Relaxed structures: Ba0.5Pb0.5Zr0.25Hf0.75O3/SrZrO3 on Ba0.5Pb0.5Zr0.25Hf0.75O3(001)

Each layer is strained to the substrate's lattice, and an alloy is one ordered cell. In a superlattice, the layers' middles were held while the interfaces relaxed.

Bulk Ba0.5Pb0.5Zr0.25Hf0.75O3, strained in its (001) plane, started from a⁻a⁻c⁻ tilts (Ba0.5Pb0.5Zr0.25Hf0.75O3), relaxed in r2SCAN:
{"group": "P-1", "cell": {"a": 5.87, "b": 5.87, "c": 8.349, "alpha": 90.12, "beta": 90.17, "gamma": 90.0}, "sites": [["Ba", "2i", 0.0028, 0.5029, 0.2506], ["Hf", "1b", 0, 0, 0.5], ["Hf", "1e", 0.5, 0.5, 0], ["Hf", "1h", 0.5, 0.5, 0.5], ["O", "2i", 0.0375, 0.9807, 0.7486], ["O", "2i", 0.2244, 0.2757, 0.5], ["O", "2i", 0.2268, 0.7249, 0.0163], ["O", "2i", 0.2736, 0.2282, 0.9996], ["O", "2i", 0.2742, 0.7741, 0.481], ["O", "2i", 0.4812, 0.5365, 0.7497], ["Pb", "2i", 0.4727, 0.9726, 0.7494], ["Zr", "1a", 0, 0, 0]]}

Bulk SrZrO3, strained in its (001) plane, started from a⁻a⁻c⁺ tilts (SrZrO3), relaxed in r2SCAN:
{"group": "Pnma", "cell": {"a": 5.87, "b": 8.16, "c": 5.87}, "sites": [["O", "4c", 0.0182, 0.25, 0.0768], ["O", "8d", 0.2191, 0.04, 0.7194], ["Sr", "4c", 0.0281, 0.75, 0.4936], ["Zr", "4a", 0, 0, 0]]}

Bulk SrZrO3, strained in its (001) plane, started from a⁻a⁻c⁻ tilts (SrZrO3), relaxed in r2SCAN:
{"group": "C2/c", "cell": {"a": 10.046, "b": 5.87, "c": 5.87, "beta": 125.75}, "sites": [["O", "4e", 0, 0.1678, 0.25], ["O", "8f", 0.2055, 0.4997, 0.2052], ["Sr", "4e", 0, 0.2603, 0.75], ["Zr", "4d", 0.25, 0.25, 0.5]]}

A superlattice of the two layers (5 Ba, 8 Hf, 72 O, 6 Pb, 13 Sr and 16 Zr atoms), relaxed in r2SCAN:
120
Lattice="5.87 0 0 0 5.87 0 -0.0523 -0.0694 49.4793" pbc="T T T"
O 4.207 1.255 0.142
O 4.627 4.168 0.194
Ba 2.905 0.01 2.109
O 2.892 2.971 2.098
O 0.152 5.698 2.095
Pb 5.573 3.155 2.153
O 4.451 1.503 4.065
O 4.378 4.406 4.074
Hf -0.004 0.005 4.174
O 1.562 1.349 4.228
Hf 2.853 2.914 4.175
O 1.441 4.362 4.362
O 5.716 0.163 6.256
O 3.175 2.831 6.262
Pb 5.639 2.766 6.27
Ba 2.908 5.835 6.253
O 1.597 4.514 8.212
O 1.319 1.583 8.343
Hf 2.916 2.91 8.348
Zr 5.851 5.845 8.348
O 4.513 4.237 8.354
O 4.235 1.305 8.485
O 2.695 3.012 10.438
Pb 0.135 3.064 10.439
O 0.091 5.619 10.447
Ba 2.928 5.855 10.442
O 4.514 1.571 12.363
O 1.589 1.28 12.524
Hf 2.906 2.897 12.523
O 4.223 4.514 12.521
Hf 5.841 5.832 12.523
O 1.299 4.223 12.683
O 5.722 0.175 14.598
Pb 5.677 2.73 14.606
O 3.117 2.782 14.607
Ba 2.885 5.81 14.603
O 1.422 4.348 16.528
O 1.534 1.359 16.644
Hf 2.85 2.896 16.704
O 4.27 4.478 16.71
Zr 5.843 5.773 16.692
O 4.488 1.565 16.866
O 0.101 0.081 18.801
Pb 5.603 2.581 18.767
O 2.867 2.947 18.787
Ba 2.881 5.815 18.791
O 4.472 1.546 20.622
O 4.249 4.507 20.839
Hf 2.878 2.915 20.884
Hf 5.827 5.767 20.886
O 1.51 1.375 21.06
O 1.451 4.398 21.083
Sr 2.909 -0.002 22.871
O 5.489 0.197 22.923
Pb 5.788 2.627 22.894
O 3.241 2.727 22.924
O 1.697 4.625 24.709
O 1.198 1.654 24.765
Zr 2.882 2.857 24.987
Zr -0.014 5.752 24.996
O 4.178 1.241 25.306
O 4.547 4.18 25.267
O 0.388 0.038 27.023
Sr 5.788 2.676 27.01
O 2.458 3 27.028
Sr 2.929 5.641 27.009
O 4.175 1.218 28.746
O 4.545 4.149 28.747
Zr 2.891 2.871 29.07
Zr 5.821 5.798 29.075
O 1.241 1.583 29.384
O 1.602 4.52 29.402
Sr 2.847 0.098 31.113
O 3.333 2.761 31.115
Sr -0.01 3.028 31.108
O 5.372 5.7 31.113
O 1.236 1.579 32.832
O 1.595 4.514 32.832
Zr 2.883 2.866 33.159
Zr 5.818 5.801 33.159
O 4.171 1.217 33.486
O 4.53 4.152 33.486
O 0.398 0.037 35.199
Sr 5.78 2.701 35.199
O 2.432 2.972 35.199
Sr 2.92 5.636 35.199
O 4.171 1.217 36.912
O 4.53 4.152 36.912
Zr 2.883 2.866 37.239
Zr 5.818 5.801 37.239
O 1.236 1.579 37.566
O 1.595 4.514 37.566
Sr 2.845 0.095 39.279
O 3.333 2.759 39.279
Sr -0.015 3.03 39.279
O 5.367 5.694 39.279
O 1.235 1.578 40.986
O 1.592 4.514 40.992
Zr 2.881 2.865 41.316
Zr 5.816 5.801 41.317
O 4.169 1.217 41.645
O 4.527 4.153 41.647
O 0.395 0.046 43.356
Sr 5.775 2.7 43.362
O 2.427 2.965 43.354
Sr 2.918 5.634 43.361
O 4.156 1.208 45.092
O 4.529 4.147 45.072
Zr 2.868 2.867 45.392
Zr 5.821 5.799 45.392
O 1.215 1.593 45.727
O 1.604 4.53 45.699
Sr 2.861 0.093 47.437
O 3.291 2.789 47.43
O 5.405 5.663 47.436
Sr -0.048 3.036 47.469
O 1.281 1.527 49.203
O 1.605 4.507 49.199
Zr 5.793 -0.023 49.467
Zr 2.861 2.89 49.458
